Relaxed structures from a DFT study of Ti(OiPr)4 adsorbed on TiN(111), with a full layer of O in the places of the next N, and H on one O in three

They can include metastable forms and reference structures, such as a clean host or a free molecule. Learned potentials proposed many of the starting structures, and made any amorphous part.

A slab (C12H35N63O46Ti85), relaxed in r2SCAN+rVV10 with the first 84 atoms held:
241
Lattice="13.6884 0 0 -6.8442 11.8545 0 0 0 34" pbc="T T F"
O 4.563 0 5
O 1.629 0.565 5
O 12.385 1.129 5
O 9.452 1.694 5
O 6.518 2.258 5
O 3.585 2.822 5
O 0.652 3.387 5
O -2.281 3.951 5
O 8.474 4.516 5
O 5.541 5.08 5
O 2.607 5.645 5
O -0.326 6.21 5
O -3.259 6.774 5
O 7.496 7.338 5
O 4.563 7.903 5
O 1.63 8.467 5
O -1.304 9.032 5
O -4.237 9.597 5
O 6.518 10.161 5
O 3.585 10.726 5
O 0.652 11.29 5
Ti 9.126 0 5.95
Ti 6.192 0.565 5.95
Ti 3.259 1.129 5.95
Ti 0.326 1.694 5.95
Ti 11.081 2.258 5.95
Ti 8.148 2.822 5.95
Ti 5.215 3.387 5.95
Ti 2.281 3.951 5.95
Ti -0.652 4.516 5.95
Ti 10.103 5.08 5.95
Ti 7.17 5.645 5.95
Ti 4.237 6.21 5.95
Ti 1.304 6.774 5.95
Ti -1.63 7.338 5.95
Ti -4.563 7.903 5.95
Ti 6.192 8.467 5.95
Ti 3.259 9.032 5.95
Ti 0.326 9.597 5.95
Ti -2.607 10.161 5.95
Ti -5.541 10.726 5.95
Ti 5.215 11.29 5.95
N 0 0 7.17
N 10.755 0.565 7.17
N 7.822 1.129 7.17
N 4.889 1.694 7.17
N 1.956 2.258 7.17
N -0.978 2.822 7.17
N 9.777 3.387 7.17
N 6.844 3.951 7.17
N 3.911 4.516 7.17
N 0.978 5.08 7.17
N -1.956 5.645 7.17
N 8.8 6.21 7.17
N 5.867 6.774 7.17
N 2.933 7.338 7.17
N 0 7.903 7.17
N -2.933 8.467 7.17
N 7.822 9.032 7.17
N 4.889 9.597 7.17
N 1.956 10.161 7.17
N -0.978 10.726 7.17
N -3.911 11.29 7.17
Ti 4.563 0 8.389
Ti 1.629 0.565 8.389
Ti 12.385 1.129 8.389
Ti 9.452 1.694 8.389
Ti 6.518 2.258 8.389
Ti 3.585 2.822 8.389
Ti 0.652 3.387 8.389
Ti -2.281 3.951 8.389
Ti 8.474 4.516 8.389
Ti 5.541 5.08 8.389
Ti 2.607 5.645 8.389
Ti -0.326 6.21 8.389
Ti -3.259 6.774 8.389
Ti 7.496 7.338 8.389
Ti 4.563 7.903 8.389
Ti 1.63 8.467 8.389
Ti -1.304 9.032 8.389
Ti -4.237 9.597 8.389
Ti 6.518 10.161 8.389
Ti 3.585 10.726 8.389
Ti 0.652 11.29 8.389
N 9.124 0.001 9.614
N 6.2 0.565 9.614
N 3.261 1.125 9.614
N 0.323 1.694 9.61
N 11.088 2.259 9.613
N 8.151 2.818 9.614
N 5.213 3.388 9.613
N 2.288 3.951 9.611
N -0.65 4.512 9.611
N 10.104 5.083 9.615
N 7.175 5.644 9.613
N 4.241 6.204 9.61
N 1.303 6.776 9.611
N -1.623 7.341 9.611
N -4.561 7.899 9.613
N 6.191 8.469 9.613
N 3.266 9.03 9.615
N 0.329 9.592 9.613
N -2.606 10.161 9.613
N -5.534 10.726 9.613
N 5.216 11.288 9.613
Ti 10.757 0.566 10.837
Ti 4.898 1.685 10.83
Ti 1.956 2.259 10.832
Ti 9.779 3.383 10.832
Ti 6.847 3.947 10.836
Ti 0.985 5.077 10.82
Ti -1.947 5.646 10.833
Ti 5.874 6.771 10.835
Ti 2.938 7.33 10.833
Ti -2.929 8.464 10.836
Ti 7.826 9.031 10.835
Ti 4.892 9.598 10.849
Ti 1.964 10.163 10.831
Ti -0.969 10.723 10.837
Ti -3.901 11.289 10.847
Ti -6.838 11.85 10.835
Ti 7.828 1.128 10.854
Ti -0.969 2.826 10.857
Ti 3.91 4.517 10.857
Ti 8.803 6.205 10.85
Ti 0.007 7.898 10.856
N 1.64 0.556 12.066
N 12.391 1.14 12.067
N 9.451 1.691 12.074
N 6.527 2.25 12.072
N 3.594 2.828 12.06
N 0.649 3.382 12.056
N -2.273 3.942 12.062
N 8.483 4.527 12.072
N 5.532 5.074 12.066
N 2.618 5.636 12.059
N -0.321 6.216 12.058
N -3.263 6.768 12.068
N 7.51 7.327 12.068
N 4.568 7.91 12.067
N 1.622 8.465 12.062
N -1.29 9.021 12.068
N -4.232 9.608 12.067
N 6.509 10.154 12.066
N 3.598 10.713 12.07
N 0.658 11.292 12.074
N -2.292 11.851 12.069
Ti 6.116 0.541 13.248
Ti 3.264 1.214 13.249
Ti 8.173 2.897 13.248
Ti 2.222 3.931 13.227
Ti -0.635 4.571 13.225
Ti 1.353 6.728 13.223
Ti -4.547 7.979 13.248
Ti 6.257 8.415 13.246
Ti -2.544 10.108 13.247
Ti -5.614 10.696 13.25
Ti 5.233 11.367 13.248
Ti 2.343 11.798 13.245
Ti 0.375 1.649 13.258
Ti 11.026 2.234 13.274
Ti 5.272 3.345 13.263
Ti 10.185 5.034 13.253
Ti 7.094 5.616 13.253
Ti 4.258 6.27 13.257
Ti -1.693 7.32 13.267
Ti 3.183 8.991 13.251
Ti 0.334 9.658 13.273
O 10.761 0.56 14.273
O 4.889 1.692 14.271
O 1.955 2.259 14.263
O -0.956 2.831 14.321
O 9.789 3.389 14.273
O 6.853 3.946 14.272
O 3.909 4.516 14.328
O -1.937 5.645 14.27
O 5.871 6.774 14.27
O 2.939 7.327 14.262
O -0.006 7.887 14.324
O -2.93 8.463 14.267
O 7.828 9.029 14.271
O 1.966 10.151 14.273
O -0.972 10.726 14.271
O -6.835 11.852 14.267
O 7.827 1.126 14.384
O 0.988 5.069 14.439
O 8.807 6.204 14.382
O 4.892 9.591 14.382
O -3.906 11.291 14.382
H 7.828 1.123 15.346
H -0.712 3.149 15.281
H 3.583 4.515 15.291
H 8.808 6.203 15.344
H 0.191 7.545 15.276
H 4.899 9.592 15.345
H -3.904 11.286 15.345
H 1.419 8.881 16.317
H 11.907 1.412 16.355
H 3.722 1.929 16.365
O -0.292 3.743 16.513
H 5.431 3.807 16.502
O 0.783 6.957 16.464
H 10.725 3.659 16.57
O 2.791 4.473 16.578
Ti 1.035 5.095 16.624
H 3.406 7.492 16.625
H -0.207 1.193 17.129
C 1.395 8.101 17.088
C 12.487 1.628 17.254
H 2.236 2.008 17.33
C 3.305 2.233 17.326
C -1.106 3.123 17.52
C 3.533 3.718 17.548
C 11.223 3.799 17.533
C 4.998 4.108 17.459
C 2.828 7.807 17.495
H 5.117 5.188 17.566
H -2.357 4.871 17.712
H 3.281 8.71 17.913
H -0.491 8.776 17.878
H 11.998 1.14 18.099
H 3.791 1.66 18.119
C 0.519 8.567 18.235
H 10.59 3.374 18.317
H 5.561 3.614 18.255
H 2.87 7.023 18.252
O 0.973 5.105 18.427
H -0.601 3.275 18.477
H 3.14 4.001 18.529
H 0.928 9.478 18.678
H 0.464 7.798 19.006
C 0.934 4.87 19.816
H -1.231 4.719 19.9
H 1.088 3.792 19.974
H 3.029 5.378 20.103
H -0.596 6.331 20.247
C -0.422 5.262 20.387
H 1.904 6.703 20.431
C 2.054 5.626 20.522
H -0.452 5.046 21.456
H 2.059 5.369 21.583

A slab (C12H35N63O46Ti85), relaxed in r2SCAN+rVV10 with the first 84 atoms held:
241
Lattice="13.6884 0 0 -6.8442 11.8545 0 0 0 34" pbc="T T F"
O 4.563 0 5
O 1.629 0.565 5
O 12.385 1.129 5
O 9.452 1.694 5
O 6.518 2.258 5
O 3.585 2.822 5
O 0.652 3.387 5
O -2.281 3.951 5
O 8.474 4.516 5
O 5.541 5.08 5
O 2.607 5.645 5
O -0.326 6.21 5
O -3.259 6.774 5
O 7.496 7.338 5
O 4.563 7.903 5
O 1.63 8.467 5
O -1.304 9.032 5
O -4.237 9.597 5
O 6.518 10.161 5
O 3.585 10.726 5
O 0.652 11.29 5
Ti 9.126 0 5.95
Ti 6.192 0.565 5.95
Ti 3.259 1.129 5.95
Ti 0.326 1.694 5.95
Ti 11.081 2.258 5.95
Ti 8.148 2.822 5.95
Ti 5.215 3.387 5.95
Ti 2.281 3.951 5.95
Ti -0.652 4.516 5.95
Ti 10.103 5.08 5.95
Ti 7.17 5.645 5.95
Ti 4.237 6.21 5.95
Ti 1.304 6.774 5.95
Ti -1.63 7.338 5.95
Ti -4.563 7.903 5.95
Ti 6.192 8.467 5.95
Ti 3.259 9.032 5.95
Ti 0.326 9.597 5.95
Ti -2.607 10.161 5.95
Ti -5.541 10.726 5.95
Ti 5.215 11.29 5.95
N 0 0 7.17
N 10.755 0.565 7.17
N 7.822 1.129 7.17
N 4.889 1.694 7.17
N 1.956 2.258 7.17
N -0.978 2.822 7.17
N 9.777 3.387 7.17
N 6.844 3.951 7.17
N 3.911 4.516 7.17
N 0.978 5.08 7.17
N -1.956 5.645 7.17
N 8.8 6.21 7.17
N 5.867 6.774 7.17
N 2.933 7.338 7.17
N 0 7.903 7.17
N -2.933 8.467 7.17
N 7.822 9.032 7.17
N 4.889 9.597 7.17
N 1.956 10.161 7.17
N -0.978 10.726 7.17
N -3.911 11.29 7.17
Ti 4.563 0 8.389
Ti 1.629 0.565 8.389
Ti 12.385 1.129 8.389
Ti 9.452 1.694 8.389
Ti 6.518 2.258 8.389
Ti 3.585 2.822 8.389
Ti 0.652 3.387 8.389
Ti -2.281 3.951 8.389
Ti 8.474 4.516 8.389
Ti 5.541 5.08 8.389
Ti 2.607 5.645 8.389
Ti -0.326 6.21 8.389
Ti -3.259 6.774 8.389
Ti 7.496 7.338 8.389
Ti 4.563 7.903 8.389
Ti 1.63 8.467 8.389
Ti -1.304 9.032 8.389
Ti -4.237 9.597 8.389
Ti 6.518 10.161 8.389
Ti 3.585 10.726 8.389
Ti 0.652 11.29 8.389
N 9.125 0.002 9.613
N 6.199 0.562 9.61
N 3.262 1.125 9.614
N 0.326 1.694 9.613
N 11.088 2.259 9.615
N 8.151 2.819 9.61
N 5.213 3.388 9.611
N 2.288 3.951 9.613
N -0.65 4.511 9.614
N 10.104 5.084 9.611
N 7.177 5.645 9.611
N 4.237 6.206 9.61
N 1.302 6.775 9.614
N -1.623 7.339 9.614
N -4.561 7.899 9.613
N 6.192 8.468 9.614
N 3.266 9.033 9.613
N 0.328 9.592 9.613
N -2.609 10.163 9.614
N -5.535 10.725 9.613
N 5.217 11.288 9.612
Ti 10.764 0.559 10.831
Ti 4.898 1.689 10.833
Ti 1.955 2.255 10.833
Ti 9.781 3.389 10.834
Ti 6.849 3.95 10.82
Ti 0.984 5.075 10.836
Ti -1.95 5.643 10.837
Ti 5.871 6.767 10.832
Ti 2.937 7.339 10.835
Ti -2.93 8.464 10.837
Ti 7.829 9.035 10.833
Ti 4.897 9.597 10.848
Ti 1.962 10.159 10.835
Ti -0.976 10.723 10.835
Ti -6.837 11.851 10.836
Ti 7.826 1.134 10.855
Ti -0.97 2.818 10.851
Ti 3.921 4.513 10.854
Ti 8.802 6.205 10.857
Ti 0.005 7.903 10.852
Ti -3.909 11.289 10.851
N 1.645 0.553 12.072
N 12.391 1.141 12.071
N 9.45 1.686 12.058
N 6.528 2.249 12.056
N 3.588 2.83 12.062
N 0.651 3.382 12.073
N -2.27 3.943 12.068
N 8.481 4.524 12.059
N 5.536 5.075 12.057
N 2.621 5.633 12.067
N -0.319 6.22 12.069
N -3.269 6.767 12.07
N 7.51 7.332 12.062
N 4.567 7.911 12.064
N 1.62 8.463 12.067
N -1.291 9.021 12.069
N -4.233 9.599 12.075
N 6.509 10.154 12.069
N 3.593 10.721 12.071
N 0.658 11.301 12.066
N -2.286 11.85 12.068
Ti 0.396 1.64 13.249
Ti 8.162 2.879 13.221
Ti 5.27 3.345 13.222
Ti -0.632 4.589 13.247
Ti 7.116 5.617 13.226
Ti 1.368 6.722 13.248
Ti 6.251 8.403 13.24
Ti 3.186 9.007 13.246
Ti -2.545 10.109 13.245
Ti 5.232 11.371 13.249
Ti 6.135 0.538 13.262
Ti 3.291 1.207 13.252
Ti 10.997 2.241 13.252
Ti 2.219 3.933 13.272
Ti 10.162 5.037 13.264
Ti 4.248 6.276 13.256
Ti -1.703 7.31 13.255
Ti -4.542 7.962 13.272
Ti 0.344 9.674 13.251
Ti -5.618 10.693 13.253
Ti 2.328 11.814 13.265
O 10.76 0.565 14.268
O 7.82 1.139 14.323
O 4.903 1.692 14.265
O 1.971 2.254 14.275
O 9.778 3.388 14.265
O 3.927 4.523 14.33
O 0.984 5.078 14.271
O -1.945 5.639 14.268
O 8.805 6.187 14.348
O 5.869 6.762 14.257
O 2.944 7.339 14.267
O -2.925 8.467 14.272
O 7.822 9.023 14.272
O 1.965 10.159 14.27
O -0.973 10.724 14.269
O -6.838 11.851 14.272
O -0.975 2.817 14.383
O 6.854 3.941 14.414
O 0.006 7.901 14.384
O 4.895 9.591 14.381
O -3.905 11.287 14.384
H 7.764 1.52 15.283
H -0.982 2.82 15.345
H 4.254 4.377 15.278
H 8.519 5.967 15.293
H 0.008 7.898 15.347
H 4.887 9.586 15.343
H -3.9 11.28 15.347
H 7.336 7.591 16.079
H 10.235 1.359 16.422
H 1.546 11.473 16.427
O 7.694 2.283 16.517
H 3.115 3.014 16.478
O 4.955 3.87 16.518
O 7.631 5.629 16.523
Ti 6.805 3.946 16.638
H 5.16 6.719 16.746
H 4.793 1.241 16.777
C 7.292 6.955 16.969
C 3.919 3.153 17.213
C 8.006 0.04 17.358
C 9.876 1.738 17.382
H 10.104 2.803 17.443
H 0.078 11.769 17.372
C 8.381 1.505 17.511
C 5.877 7.015 17.513
H 9.338 7.33 17.535
C 4.41 1.783 17.643
H 5.648 8.039 17.823
H 3.048 4.966 17.986
C 8.336 7.452 17.952
H 3.585 1.216 18.082
H 8.178 8.515 18.146
H 10.408 1.218 18.183
H 1.585 11.321 18.187
H 5.204 1.872 18.389
O 6.882 3.894 18.441
C 3.416 4.009 18.359
H 5.754 6.365 18.382
H 8.028 1.865 18.483
H 2.6 3.504 18.881
H 9.263 4.851 18.942
H 8.282 6.918 18.901
H 4.223 4.197 19.069
C 7.319 4.307 19.713
H 9.224 3.287 19.772
C 8.839 4.309 19.787
H 6.958 5.335 19.869
H 7.043 2.381 20.642
H 5.616 3.425 20.722
H 9.172 4.787 20.71
C 6.705 3.411 20.778
H 7.005 3.744 21.773

A slab (C12H35N63O46Ti85), relaxed in r2SCAN+rVV10 with the first 84 atoms held:
241
Lattice="13.6884 0 0 -6.8442 11.8545 0 0 0 34" pbc="T T F"
O 4.563 0 5
O 1.629 0.565 5
O 12.385 1.129 5
O 9.452 1.694 5
O 6.518 2.258 5
O 3.585 2.822 5
O 0.652 3.387 5
O -2.281 3.951 5
O 8.474 4.516 5
O 5.541 5.08 5
O 2.607 5.645 5
O -0.326 6.21 5
O -3.259 6.774 5
O 7.496 7.338 5
O 4.563 7.903 5
O 1.63 8.467 5
O -1.304 9.032 5
O -4.237 9.597 5
O 6.518 10.161 5
O 3.585 10.726 5
O 0.652 11.29 5
Ti 9.126 0 5.95
Ti 6.192 0.565 5.95
Ti 3.259 1.129 5.95
Ti 0.326 1.694 5.95
Ti 11.081 2.258 5.95
Ti 8.148 2.822 5.95
Ti 5.215 3.387 5.95
Ti 2.281 3.951 5.95
Ti -0.652 4.516 5.95
Ti 10.103 5.08 5.95
Ti 7.17 5.645 5.95
Ti 4.237 6.21 5.95
Ti 1.304 6.774 5.95
Ti -1.63 7.338 5.95
Ti -4.563 7.903 5.95
Ti 6.192 8.467 5.95
Ti 3.259 9.032 5.95
Ti 0.326 9.597 5.95
Ti -2.607 10.161 5.95
Ti -5.541 10.726 5.95
Ti 5.215 11.29 5.95
N 0 0 7.17
N 10.755 0.565 7.17
N 7.822 1.129 7.17
N 4.889 1.694 7.17
N 1.956 2.258 7.17
N -0.978 2.822 7.17
N 9.777 3.387 7.17
N 6.844 3.951 7.17
N 3.911 4.516 7.17
N 0.978 5.08 7.17
N -1.956 5.645 7.17
N 8.8 6.21 7.17
N 5.867 6.774 7.17
N 2.933 7.338 7.17
N 0 7.903 7.17
N -2.933 8.467 7.17
N 7.822 9.032 7.17
N 4.889 9.597 7.17
N 1.956 10.161 7.17
N -0.978 10.726 7.17
N -3.911 11.29 7.17
Ti 4.563 0 8.389
Ti 1.629 0.565 8.389
Ti 12.385 1.129 8.389
Ti 9.452 1.694 8.389
Ti 6.518 2.258 8.389
Ti 3.585 2.822 8.389
Ti 0.652 3.387 8.389
Ti -2.281 3.951 8.389
Ti 8.474 4.516 8.389
Ti 5.541 5.08 8.389
Ti 2.607 5.645 8.389
Ti -0.326 6.21 8.389
Ti -3.259 6.774 8.389
Ti 7.496 7.338 8.389
Ti 4.563 7.903 8.389
Ti 1.63 8.467 8.389
Ti -1.304 9.032 8.389
Ti -4.237 9.597 8.389
Ti 6.518 10.161 8.389
Ti 3.585 10.726 8.389
Ti 0.652 11.29 8.389
N 6.196 0.564 9.614
N 3.261 1.124 9.613
N 0.325 1.695 9.612
N 11.087 2.258 9.612
N 8.15 2.815 9.61
N 5.216 3.389 9.608
N 2.286 3.952 9.612
N -0.651 4.514 9.611
N 10.103 5.083 9.614
N 7.177 5.647 9.614
N 4.238 6.206 9.611
N 1.302 6.774 9.617
N -1.622 7.34 9.615
N -4.56 7.899 9.613
N 6.191 8.47 9.615
N 3.266 9.03 9.614
N 0.327 9.593 9.613
N -2.61 10.163 9.616
N -5.533 10.723 9.611
N 5.221 11.288 9.613
N 2.284 11.852 9.611
Ti 10.755 0.557 10.828
Ti 7.831 1.121 10.843
Ti 4.893 1.691 10.831
Ti 1.958 2.254 10.818
Ti -0.971 2.822 10.849
Ti 9.783 3.383 10.835
Ti 6.859 3.946 10.823
Ti 0.978 5.072 10.838
Ti -1.949 5.646 10.838
Ti 5.871 6.776 10.831
Ti 2.941 7.344 10.834
Ti -2.928 8.466 10.839
Ti 7.825 9.029 10.838
Ti 4.894 9.604 10.844
Ti 1.961 10.154 10.837
Ti -0.972 10.716 10.832
Ti -6.826 11.85 10.839
Ti 3.91 4.51 10.855
Ti 8.803 6.211 10.854
Ti 0.007 7.904 10.856
Ti -3.91 11.298 10.862
N 3.586 2.828 12.049
N 1.643 0.558 12.062
N 12.388 1.134 12.054
N 9.446 1.688 12.065
N 6.525 2.252 12.06
N 0.657 3.387 12.064
N -2.265 3.941 12.065
N 8.48 4.526 12.064
N 5.535 5.081 12.054
N 2.622 5.645 12.059
N -0.321 6.215 12.073
N -3.268 6.77 12.07
N 7.509 7.328 12.069
N 4.566 7.896 12.078
N 1.62 8.458 12.073
N -1.295 9.026 12.077
N -4.229 9.61 12.074
N 6.509 10.153 12.069
N 3.602 10.71 12.069
N 0.655 11.303 12.069
N -2.289 11.848 12.066
Ti 3.274 1.191 13.224
Ti 0.363 1.657 13.204
Ti 8.158 2.896 13.24
Ti 5.245 3.375 13.247
Ti 10.166 5.026 13.245
Ti 7.096 5.615 13.246
Ti 6.251 8.409 13.245
Ti 2.35 11.801 13.238
Ti 6.108 0.549 13.252
Ti 11.015 2.241 13.258
Ti 2.267 3.961 13.252
Ti -0.639 4.58 13.269
Ti 4.238 6.217 13.315
Ti 1.361 6.708 13.253
Ti -1.703 7.311 13.251
Ti -4.547 7.981 13.254
Ti 3.183 8.997 13.251
Ti 0.347 9.679 13.252
Ti -2.548 10.111 13.272
Ti -5.61 10.7 13.257
Ti 5.246 11.369 13.254
O 4.897 1.698 14.249
O 0.013 0.001 14.264
O 10.766 0.563 14.266
O -0.981 2.812 14.306
O 9.777 3.38 14.268
O 6.846 3.941 14.265
O 3.925 4.497 14.278
O 0.979 5.065 14.28
O -1.949 5.639 14.272
O 5.87 6.766 14.273
O 2.943 7.329 14.274
O -2.93 8.464 14.279
O 7.825 9.031 14.275
O 1.966 10.159 14.27
O -0.97 10.732 14.272
O 7.827 1.124 14.379
O 8.803 6.204 14.383
O 0.007 7.901 14.386
O 4.893 9.595 14.383
O -3.909 11.312 14.36
O 1.943 2.294 14.491
H 7.851 1.104 15.34
H -0.691 2.566 15.263
H 8.804 6.195 15.346
H 0.011 7.899 15.348
H 4.887 9.587 15.345
H -4.009 11.536 15.316
H 3.831 3.706 15.57
H 5.67 2.56 16.306
O 3.713 3.133 16.393
H 11.12 3.254 16.423
H -4.025 9.666 16.4
O -0.049 2.11 16.471
Ti 1.837 2.173 16.48
H 5.551 5.036 16.459
H 11.383 0.724 16.591
O 2.313 0.435 16.778
H 2.354 5.333 16.792
C 5.009 3.028 17.043
H -6.026 10.939 17.092
H -1.35 4.299 17.165
H 0.646 5.32 17.247
C -1.933 3.386 17.302
C 5.523 4.419 17.359
C -4.116 10.015 17.429
C -1.024 2.186 17.52
C -5.061 11.198 17.549
C 11.881 0.884 17.55
C 1.665 5.396 17.635
H 12.543 0.038 17.746
H 6.541 4.35 17.75
H -3.124 10.286 17.8
H 4.532 1.14 17.962
H -4.495 9.185 18.029
O 1.751 3.015 18.088
H 4.896 4.909 18.107
H 1.787 6.378 18.098
H 11.109 3.519 18.172
H 11.126 0.921 18.339
C 4.892 2.128 18.251
H -0.47 2.319 18.456
H 5.876 2.018 18.711
C 1.922 4.297 18.657
H 4.208 2.544 18.993
H 2.966 4.369 18.996
C -5.259 11.627 18.989
H 0.929 0.641 19.06
H 2.545 0.036 19.439
H -0.036 4.415 19.557
H -5.7 10.81 19.564
C 1.011 4.421 19.869
H 1.206 5.356 20.398
H 1.175 3.59 20.558

A slab (C12H35N63O46Ti85), relaxed in r2SCAN+rVV10 with the first 84 atoms held:
241
Lattice="13.6884 0 0 -6.8442 11.8545 0 0 0 34" pbc="T T F"
O 4.563 0 5
O 1.629 0.565 5
O 12.385 1.129 5
O 9.452 1.694 5
O 6.518 2.258 5
O 3.585 2.822 5
O 0.652 3.387 5
O -2.281 3.951 5
O 8.474 4.516 5
O 5.541 5.08 5
O 2.607 5.645 5
O -0.326 6.21 5
O -3.259 6.774 5
O 7.496 7.338 5
O 4.563 7.903 5
O 1.63 8.467 5
O -1.304 9.032 5
O -4.237 9.597 5
O 6.518 10.161 5
O 3.585 10.726 5
O 0.652 11.29 5
Ti 9.126 0 5.95
Ti 6.192 0.565 5.95
Ti 3.259 1.129 5.95
Ti 0.326 1.694 5.95
Ti 11.081 2.258 5.95
Ti 8.148 2.822 5.95
Ti 5.215 3.387 5.95
Ti 2.281 3.951 5.95
Ti -0.652 4.516 5.95
Ti 10.103 5.08 5.95
Ti 7.17 5.645 5.95
Ti 4.237 6.21 5.95
Ti 1.304 6.774 5.95
Ti -1.63 7.338 5.95
Ti -4.563 7.903 5.95
Ti 6.192 8.467 5.95
Ti 3.259 9.032 5.95
Ti 0.326 9.597 5.95
Ti -2.607 10.161 5.95
Ti -5.541 10.726 5.95
Ti 5.215 11.29 5.95
N 0 0 7.17
N 10.755 0.565 7.17
N 7.822 1.129 7.17
N 4.889 1.694 7.17
N 1.956 2.258 7.17
N -0.978 2.822 7.17
N 9.777 3.387 7.17
N 6.844 3.951 7.17
N 3.911 4.516 7.17
N 0.978 5.08 7.17
N -1.956 5.645 7.17
N 8.8 6.21 7.17
N 5.867 6.774 7.17
N 2.933 7.338 7.17
N 0 7.903 7.17
N -2.933 8.467 7.17
N 7.822 9.032 7.17
N 4.889 9.597 7.17
N 1.956 10.161 7.17
N -0.978 10.726 7.17
N -3.911 11.29 7.17
Ti 4.563 0 8.389
Ti 1.629 0.565 8.389
Ti 12.385 1.129 8.389
Ti 9.452 1.694 8.389
Ti 6.518 2.258 8.389
Ti 3.585 2.822 8.389
Ti 0.652 3.387 8.389
Ti -2.281 3.951 8.389
Ti 8.474 4.516 8.389
Ti 5.541 5.08 8.389
Ti 2.607 5.645 8.389
Ti -0.326 6.21 8.389
Ti -3.259 6.774 8.389
Ti 7.496 7.338 8.389
Ti 4.563 7.903 8.389
Ti 1.63 8.467 8.389
Ti -1.304 9.032 8.389
Ti -4.237 9.597 8.389
Ti 6.518 10.161 8.389
Ti 3.585 10.726 8.389
Ti 0.652 11.29 8.389
N 9.125 0.001 9.614
N 6.2 0.566 9.613
N 3.261 1.125 9.613
N 0.323 1.695 9.614
N 11.087 2.258 9.613
N 8.15 2.821 9.613
N 5.215 3.389 9.613
N 2.288 3.95 9.61
N -0.649 4.512 9.614
N 10.104 5.082 9.614
N 7.176 5.646 9.615
N 4.24 6.205 9.61
N 1.303 6.774 9.611
N -1.623 7.338 9.614
N -4.561 7.897 9.613
N 6.193 8.47 9.61
N 3.266 9.033 9.611
N 0.326 9.593 9.609
N -2.609 10.162 9.613
N -5.534 10.726 9.614
N 5.216 11.286 9.613
Ti 10.761 0.57 10.833
Ti 7.831 1.13 10.85
Ti 4.895 1.692 10.835
Ti 1.956 2.256 10.834
Ti 9.784 3.384 10.834
Ti 6.853 3.946 10.833
Ti 0.987 5.077 10.835
Ti -1.957 5.642 10.834
Ti 5.869 6.775 10.835
Ti 2.939 7.336 10.82
Ti -2.925 8.462 10.836
Ti 7.829 9.029 10.834
Ti 1.96 10.157 10.83
Ti -0.973 10.727 10.833
Ti -6.841 11.849 10.837
Ti -0.975 2.823 10.852
Ti 3.915 4.52 10.855
Ti 8.804 6.206 10.851
Ti 0.01 7.899 10.854
Ti 4.891 9.591 10.856
Ti -3.906 11.289 10.851
N 1.641 0.553 12.068
N 12.389 1.131 12.075
N 9.441 1.686 12.07
N 6.525 2.254 12.074
N 3.593 2.833 12.065
N 0.644 3.381 12.067
N -2.265 3.941 12.072
N 8.479 4.529 12.072
N 5.537 5.072 12.063
N 2.617 5.639 12.057
N -0.324 6.217 12.065
N -3.256 6.771 12.076
N 7.509 7.327 12.067
N 4.565 7.909 12.057
N 1.627 8.46 12.054
N -1.291 9.018 12.064
N -4.231 9.606 12.068
N 6.508 10.158 12.066
N 3.598 10.72 12.063
N 0.659 11.3 12.064
N -2.289 11.849 12.065
Ti 6.121 0.536 13.246
Ti 3.277 1.205 13.246
Ti 0.389 1.642 13.246
Ti 8.166 2.903 13.249
Ti 2.224 3.924 13.248
Ti 10.172 5.026 13.247
Ti 4.25 6.266 13.228
Ti 1.354 6.732 13.233
Ti -4.544 7.977 13.246
Ti 6.245 8.428 13.238
Ti 3.202 9.007 13.229
Ti 0.338 9.655 13.241
Ti -2.542 10.109 13.243
Ti 11.002 2.228 13.251
Ti 5.265 3.344 13.276
Ti -0.618 4.595 13.257
Ti 7.083 5.628 13.259
Ti -1.684 7.318 13.286
Ti -5.617 10.696 13.254
Ti 5.23 11.353 13.277
Ti 2.341 11.786 13.252
O 10.756 0.559 14.271
O 4.896 1.687 14.269
O 1.962 2.257 14.27
O 9.784 3.385 14.271
O 6.85 3.952 14.273
O 3.908 4.526 14.319
O 0.996 5.077 14.266
O -1.944 5.64 14.272
O 5.866 6.777 14.266
O 0.031 7.904 14.328
O -2.926 8.467 14.272
O 7.829 9.025 14.268
O 4.879 9.583 14.335
O 1.961 10.149 14.255
O -0.967 10.72 14.266
O -6.836 11.852 14.274
O 7.828 1.124 14.383
O -0.974 2.819 14.384
O 8.804 6.205 14.383
O 2.935 7.33 14.439
O -3.905 11.287 14.382
H 7.836 1.128 15.345
H -0.985 2.811 15.347
H 3.725 4.841 15.282
H 8.817 6.192 15.345
H 0.434 7.947 15.281
H 4.688 9.28 15.284
H -3.901 11.285 15.344
H 6.458 8.306 16.16
H 3.507 2.742 16.293
H -1.371 8.946 16.326
H 0.437 10.679 16.32
O 3.327 5.487 16.526
O 1.234 8.07 16.488
O 4.464 8.46 16.547
Ti 2.981 7.334 16.629
H 1.259 3.832 16.713
H 5.972 10.605 16.872
H 4.968 3.484 16.964
C 5.819 8.459 17.037
C 3.924 3.238 17.171
H -1.191 7.486 17.313
C -0.996 8.559 17.276
C 0.813 10.319 17.28
H 1.892 10.485 17.313
C 0.489 8.843 17.441
C 3.131 4.481 17.534
H 5.802 6.362 17.541
C 6.117 9.826 17.623
C 1.646 4.195 17.669
H 1.101 5.101 17.942
H 3.896 2.534 18.006
C 6.068 7.317 18.001
H 7.157 9.869 17.957
H -1.552 9.042 18.082
H 0.342 10.894 18.082
H 7.129 7.29 18.262
H 1.47 3.435 18.434
O 2.868 7.271 18.427
H 0.8 8.514 18.435
H 3.519 4.9 18.466
H 5.466 10.032 18.475
H 5.49 7.439 18.917
H 2.675 9.636 19.538
C 2.603 7.49 19.793
H 1.513 7.445 19.934
H 4.18 8.923 20.134
C 3.092 8.873 20.197
H 2.788 5.424 20.415
H 4.3 6.345 20.495
C 3.221 6.396 20.651
H 2.795 9.096 21.224
H 3.035 6.606 21.706
